Relaxed structures from a DFT study of RhCp adsorbed on Rh(111) precovered with 7.9 CO per nm²

They can include metastable forms and reference structures, such as a clean host or a free molecule. Learned potentials proposed many of the starting structures, and made any amorphous part.

A slab (C13H5O8Rh65), relaxed in rev-vdW-DF2 with the first 32 atoms held:
91
Lattice="10.7803 0 0 -5.3901 9.336 0 0 0 25" pbc="T T F"
Rh 0 1.556 6
Rh 2.695 1.556 6
Rh 5.39 1.556 6
Rh 8.085 1.556 6
Rh -1.347 3.89 6
Rh 1.347 3.89 6
Rh 4.043 3.89 6
Rh 6.738 3.89 6
Rh -2.695 6.224 6
Rh 0 6.224 6
Rh 2.695 6.224 6
Rh 5.39 6.224 6
Rh -4.043 8.558 6
Rh -1.348 8.558 6
Rh 1.348 8.558 6
Rh 4.043 8.558 6
Rh 1.347 0.778 8.2
Rh 4.043 0.778 8.2
Rh 6.738 0.778 8.2
Rh 9.433 0.778 8.2
Rh 0 3.112 8.2
Rh 2.695 3.112 8.2
Rh 5.39 3.112 8.2
Rh 8.085 3.112 8.2
Rh -1.347 5.446 8.2
Rh 1.347 5.446 8.2
Rh 4.043 5.446 8.2
Rh 6.738 5.446 8.2
Rh -2.695 7.78 8.2
Rh 0 7.78 8.2
Rh 2.695 7.78 8.2
Rh 5.39 7.78 8.2
Rh 6.731 2.341 10.347
Rh 2.693 9.321 10.333
Rh 5.372 0.004 10.398
Rh -1.349 2.34 10.377
Rh 1.344 2.342 10.354
Rh 4.037 2.335 10.37
Rh -2.692 4.674 10.391
Rh -0.007 4.671 10.373
Rh 2.689 4.671 10.368
Rh 5.382 4.675 10.356
Rh -1.353 7.007 10.387
Rh 1.339 7.01 10.366
Rh 4.042 7.003 10.38
Rh 6.728 7.007 10.378
Rh -5.383 9.333 10.373
Rh -2.694 9.331 10.367
Rh 8.065 1.539 12.482
Rh 6.733 3.88 12.514
Rh 2.697 1.562 12.563
Rh 1.307 3.864 12.561
Rh 4.024 3.916 12.646
Rh -0.019 6.223 12.646
Rh -4.064 8.569 12.637
Rh 1.355 8.578 12.58
Rh 4.021 8.603 12.573
Rh -0.012 1.569 12.692
Rh 5.424 1.593 12.715
Rh -2.722 6.215 12.7
Rh 2.684 6.228 12.658
Rh 5.375 6.195 12.688
Rh -1.373 8.591 12.653
Rh -1.43 3.871 12.782
C 3.95 2.361 14.005
C 1.384 7.055 14.033
C 5.315 9.332 14.028
C 0.58 2.863 14.131
C -1.222 5.445 14.125
C 3.939 5.436 14.117
C 6.718 6.521 14.172
C -1.514 8.602 14.493
Rh 7.351 2.601 14.614
O 3.754 2.283 15.175
O 1.37 7.219 15.207
O 5.262 9.233 15.21
O 0.702 2.932 15.3
O 3.937 5.41 15.297
O -1.179 5.483 15.307
O 6.72 6.613 15.345
O -1.583 8.6 15.643
H 8.34 0.362 16.239
H 5.674 0.865 16.24
C 7.869 1.337 16.346
C 6.463 1.606 16.337
C 8.543 2.593 16.444
H -1.161 2.741 16.43
C 6.268 3.027 16.487
H 5.312 3.543 16.504
C 7.551 3.635 16.546
H 7.751 4.7 16.617

A slab (C13H5O8Rh65), relaxed in rev-vdW-DF2 with the first 32 atoms held:
91
Lattice="10.7803 0 0 -5.3901 9.336 0 0 0 25" pbc="T T F"
Rh 0 1.556 6
Rh 2.695 1.556 6
Rh 5.39 1.556 6
Rh 8.085 1.556 6
Rh -1.347 3.89 6
Rh 1.347 3.89 6
Rh 4.043 3.89 6
Rh 6.738 3.89 6
Rh -2.695 6.224 6
Rh 0 6.224 6
Rh 2.695 6.224 6
Rh 5.39 6.224 6
Rh -4.043 8.558 6
Rh -1.348 8.558 6
Rh 1.348 8.558 6
Rh 4.043 8.558 6
Rh 1.347 0.778 8.2
Rh 4.043 0.778 8.2
Rh 6.738 0.778 8.2
Rh 9.433 0.778 8.2
Rh 0 3.112 8.2
Rh 2.695 3.112 8.2
Rh 5.39 3.112 8.2
Rh 8.085 3.112 8.2
Rh -1.347 5.446 8.2
Rh 1.347 5.446 8.2
Rh 4.043 5.446 8.2
Rh 6.738 5.446 8.2
Rh -2.695 7.78 8.2
Rh 0 7.78 8.2
Rh 2.695 7.78 8.2
Rh 5.39 7.78 8.2
Rh 8.102 0.007 10.334
Rh 1.341 6.999 10.348
Rh 5.381 0.007 10.378
Rh 10.774 0.002 10.362
Rh -1.349 2.338 10.378
Rh 1.35 2.334 10.368
Rh 4.035 2.333 10.357
Rh 6.736 2.343 10.371
Rh -0.006 4.659 10.358
Rh 2.693 4.673 10.367
Rh 5.393 4.671 10.369
Rh 8.079 4.665 10.379
Rh -1.354 7.007 10.39
Rh 4.051 6.991 10.398
Rh 6.733 6.999 10.391
Rh -2.698 9.332 10.374
Rh 0 6.239 12.523
Rh 1.369 8.572 12.484
Rh 2.73 1.546 12.569
Rh 8.042 1.537 12.572
Rh 1.329 3.872 12.643
Rh 4.022 3.909 12.564
Rh 6.725 3.886 12.628
Rh 4.014 8.573 12.577
Rh -0.007 1.567 12.653
Rh 5.374 1.557 12.695
Rh -1.329 3.908 12.705
Rh -2.681 6.225 12.697
Rh 2.633 6.25 12.714
Rh 5.364 6.202 12.664
Rh -4.048 8.56 12.652
Rh -1.294 8.51 12.753
C 10.716 0.02 14.03
C 6.786 2.282 14.029
C 2.707 4.592 14.009
C 3.954 1.491 14.14
C 0.037 3.056 14.12
C -2.764 7.926 14.114
C -2.242 4.942 14.187
C 5.429 6.083 14.503
Rh 0.823 7.433 14.614
O 6.883 2.311 15.212
O 2.854 4.466 15.183
O 5.181 9.269 15.204
O 3.846 1.554 15.31
O 0.072 3.063 15.3
O -2.801 7.956 15.296
O -2.326 4.91 15.359
O 5.471 6.023 15.652
H 7.776 0.02 16.194
H 3.146 6.755 16.235
C 2.129 7.123 16.333
C 1.73 8.498 16.32
H 5.075 0.086 16.404
C 0.306 8.53 16.428
H 0.931 5.219 16.538
C 0.954 6.305 16.505
H -1.208 6.87 16.642
C -0.169 7.173 16.558

A slab (C13H5O8Rh65), relaxed in rev-vdW-DF2 with the first 32 atoms held:
91
Lattice="10.7803 0 0 -5.3901 9.336 0 0 0 25" pbc="T T F"
Rh 0 1.556 6
Rh 2.695 1.556 6
Rh 5.39 1.556 6
Rh 8.085 1.556 6
Rh -1.347 3.89 6
Rh 1.347 3.89 6
Rh 4.043 3.89 6
Rh 6.738 3.89 6
Rh -2.695 6.224 6
Rh 0 6.224 6
Rh 2.695 6.224 6
Rh 5.39 6.224 6
Rh -4.043 8.558 6
Rh -1.348 8.558 6
Rh 1.348 8.558 6
Rh 4.043 8.558 6
Rh 1.347 0.778 8.2
Rh 4.043 0.778 8.2
Rh 6.738 0.778 8.2
Rh 9.433 0.778 8.2
Rh 0 3.112 8.2
Rh 2.695 3.112 8.2
Rh 5.39 3.112 8.2
Rh 8.085 3.112 8.2
Rh -1.347 5.446 8.2
Rh 1.347 5.446 8.2
Rh 4.043 5.446 8.2
Rh 6.738 5.446 8.2
Rh -2.695 7.78 8.2
Rh 0 7.78 8.2
Rh 2.695 7.78 8.2
Rh 5.39 7.78 8.2
Rh 6.732 2.342 10.348
Rh 2.694 9.319 10.335
Rh 5.372 0.004 10.399
Rh 1.343 2.342 10.351
Rh 4.038 2.335 10.369
Rh 9.426 2.343 10.379
Rh -2.692 4.674 10.391
Rh -0.004 4.672 10.373
Rh 2.694 4.674 10.36
Rh 5.388 4.673 10.358
Rh -1.352 7.005 10.388
Rh 1.338 7.01 10.368
Rh 4.045 7.001 10.379
Rh 6.731 7.005 10.381
Rh -5.383 9.329 10.37
Rh -2.695 9.328 10.365
Rh 8.058 1.534 12.483
Rh 1.306 3.863 12.544
Rh 6.744 3.873 12.521
Rh 2.693 1.562 12.556
Rh 4.02 3.917 12.642
Rh -4.063 8.572 12.636
Rh 1.354 8.579 12.581
Rh 4.021 8.599 12.573
Rh -0.014 1.563 12.663
Rh 5.418 1.596 12.719
Rh -2.716 6.205 12.71
Rh -0.022 6.224 12.651
Rh 2.682 6.228 12.657
Rh 5.377 6.193 12.686
Rh -1.374 8.591 12.652
Rh -1.402 3.854 12.869
C 10.718 0.017 14.022
C 3.914 2.382 14.005
C 1.376 7.054 14.032
C 0.297 2.999 14.09
C 3.936 5.442 14.114
C -1.276 5.505 14.153
C 6.707 6.512 14.177
C -1.538 8.626 14.49
Rh 7.335 2.573 14.625
O 3.708 2.311 15.174
O 1.365 7.221 15.205
O 5.265 9.266 15.204
O 0.506 3.058 15.254
O 3.934 5.415 15.294
O -1.226 5.582 15.332
O 6.703 6.606 15.349
O -1.623 8.64 15.639
H 8.164 0.26 16.243
H 5.535 0.925 16.221
C 6.367 1.615 16.33
C 7.754 1.261 16.352
C 8.501 2.471 16.472
H -1.197 2.554 16.473
C 6.254 3.044 16.487
H 5.33 3.615 16.495
C 7.571 3.572 16.566
H 7.837 4.622 16.648

A slab (C13H5O8Rh65), relaxed in rev-vdW-DF2 with the first 32 atoms held:
91
Lattice="10.7803 0 0 -5.3901 9.336 0 0 0 25" pbc="T T F"
Rh 0 1.556 6
Rh 2.695 1.556 6
Rh 5.39 1.556 6
Rh 8.085 1.556 6
Rh -1.347 3.89 6
Rh 1.347 3.89 6
Rh 4.043 3.89 6
Rh 6.738 3.89 6
Rh -2.695 6.224 6
Rh 0 6.224 6
Rh 2.695 6.224 6
Rh 5.39 6.224 6
Rh -4.043 8.558 6
Rh -1.348 8.558 6
Rh 1.348 8.558 6
Rh 4.043 8.558 6
Rh 1.347 0.778 8.2
Rh 4.043 0.778 8.2
Rh 6.738 0.778 8.2
Rh 9.433 0.778 8.2
Rh 0 3.112 8.2
Rh 2.695 3.112 8.2
Rh 5.39 3.112 8.2
Rh 8.085 3.112 8.2
Rh -1.347 5.446 8.2
Rh 1.347 5.446 8.2
Rh 4.043 5.446 8.2
Rh 6.738 5.446 8.2
Rh -2.695 7.78 8.2
Rh 0 7.78 8.2
Rh 2.695 7.78 8.2
Rh 5.39 7.78 8.2
Rh -2.709 9.335 10.346
Rh 5.395 0.002 10.379
Rh 8.079 0.004 10.357
Rh 1.346 2.337 10.358
Rh 4.049 2.34 10.373
Rh 6.726 2.33 10.388
Rh 9.424 2.34 10.37
Rh -0.013 4.668 10.351
Rh 2.699 4.67 10.377
Rh 5.376 4.668 10.357
Rh 8.08 4.674 10.38
Rh -4.042 7 10.383
Rh -1.349 7.005 10.381
Rh 1.349 7.007 10.382
Rh 4.03 7 10.383
Rh 5.387 9.328 10.375
Rh 2.702 1.534 12.531
Rh 0.02 1.576 12.541
Rh 1.326 3.914 12.542
Rh -1.346 3.883 12.598
Rh 4.019 3.887 12.606
Rh 6.741 3.894 12.635
Rh -0.004 6.223 12.6
Rh 5.387 6.233 12.63
Rh -4.056 8.573 12.613
Rh -1.359 8.571 12.589
Rh 1.349 8.569 12.65
Rh 5.331 1.562 12.685
Rh 8.102 1.562 12.654
Rh -2.675 6.243 12.698
Rh 2.661 6.185 12.683
Rh 4.049 8.578 12.655
C 8.076 3.123 14.048
C 5.383 4.669 14.017
C 0 7.788 14.014
C 8.145 0.037 14.086
C 5.37 7.769 14.052
C 5.3 1.554 14.523
C 2.614 6.15 14.521
C -2.64 6.274 14.539
Rh 1.395 2.326 14.576
O 8.111 3.188 15.231
O 5.293 4.62 15.201
O -0.075 7.761 15.199
O 5.437 7.762 15.235
O 8.137 0.036 15.269
O 5.337 1.551 15.675
O 2.611 6.168 15.673
O -2.633 6.283 15.69
H 0.503 0.204 16.387
H 3.13 0.856 16.431
C 0.911 1.211 16.412
C 2.3 1.558 16.424
C 0.15 2.423 16.393
H -0.933 2.494 16.353
C 2.403 2.988 16.414
C 1.069 3.52 16.388
H 3.326 3.564 16.396
H 0.801 4.573 16.362

A slab (C13H5O8Rh65), relaxed in rev-vdW-DF2 with the first 32 atoms held:
91
Lattice="10.7803 0 0 -5.3901 9.336 0 0 0 25" pbc="T T F"
Rh 0 1.556 6
Rh 2.695 1.556 6
Rh 5.39 1.556 6
Rh 8.085 1.556 6
Rh -1.347 3.89 6
Rh 1.347 3.89 6
Rh 4.043 3.89 6
Rh 6.738 3.89 6
Rh -2.695 6.224 6
Rh 0 6.224 6
Rh 2.695 6.224 6
Rh 5.39 6.224 6
Rh -4.043 8.558 6
Rh -1.348 8.558 6
Rh 1.348 8.558 6
Rh 4.043 8.558 6
Rh 1.347 0.778 8.2
Rh 4.043 0.778 8.2
Rh 6.738 0.778 8.2
Rh 9.433 0.778 8.2
Rh 0 3.112 8.2
Rh 2.695 3.112 8.2
Rh 5.39 3.112 8.2
Rh 8.085 3.112 8.2
Rh -1.347 5.446 8.2
Rh 1.347 5.446 8.2
Rh 4.043 5.446 8.2
Rh 6.738 5.446 8.2
Rh -2.695 7.78 8.2
Rh 0 7.78 8.2
Rh 2.695 7.78 8.2
Rh 5.39 7.78 8.2
Rh 1.344 2.341 10.347
Rh -2.693 9.327 10.349
Rh 4.049 2.347 10.363
Rh 6.736 2.335 10.38
Rh 9.42 2.348 10.366
Rh -0.001 4.673 10.371
Rh 2.69 4.679 10.37
Rh 5.388 4.669 10.382
Rh 8.079 4.669 10.381
Rh -1.342 6.999 10.375
Rh 1.346 7.015 10.394
Rh 4.036 7.001 10.372
Rh 6.734 7.004 10.369
Rh 0.005 9.327 10.368
Rh 2.69 9.328 10.369
Rh 5.384 9.327 10.353
Rh 0.007 1.536 12.517
Rh 2.67 1.538 12.507
Rh 1.341 3.844 12.544
Rh 4.038 3.876 12.649
Rh -4.053 8.585 12.605
Rh -1.368 8.591 12.574
Rh 4.041 8.591 12.576
Rh 8.124 1.548 12.661
Rh 5.333 1.551 12.659
Rh 6.727 3.822 12.704
Rh -1.367 3.88 12.652
Rh -2.708 6.237 12.665
Rh -0.008 6.181 12.68
Rh 2.686 6.182 12.693
Rh 5.377 6.239 12.667
Rh 1.336 8.571 12.736
C -4.035 7.048 14.043
C 5.208 0.037 14.059
C 8.249 0.03 14.064
C 8.192 3.029 14.097
C 5.293 3.056 14.09
C -1.394 5.789 14.143
C 4.074 5.864 14.164
C 1.331 6.584 14.162
Rh 1.354 2.169 14.574
O -4.039 7.196 15.219
O -0.279 9.303 15.237
O 2.95 9.297 15.242
O 5.255 3.089 15.271
O 8.21 3.058 15.278
O -1.408 5.722 15.316
O 4.088 5.789 15.336
O 1.327 6.641 15.336
H -0.037 4.051 16.32
H 2.679 4.092 16.322
C 1.369 0.989 16.419
H -0.834 1.461 16.372
H 3.556 1.527 16.381
C 0.194 1.814 16.398
C 2.518 1.848 16.403
C 0.616 3.182 16.369
C 2.054 3.203 16.369
H -4.005 9.237 16.402
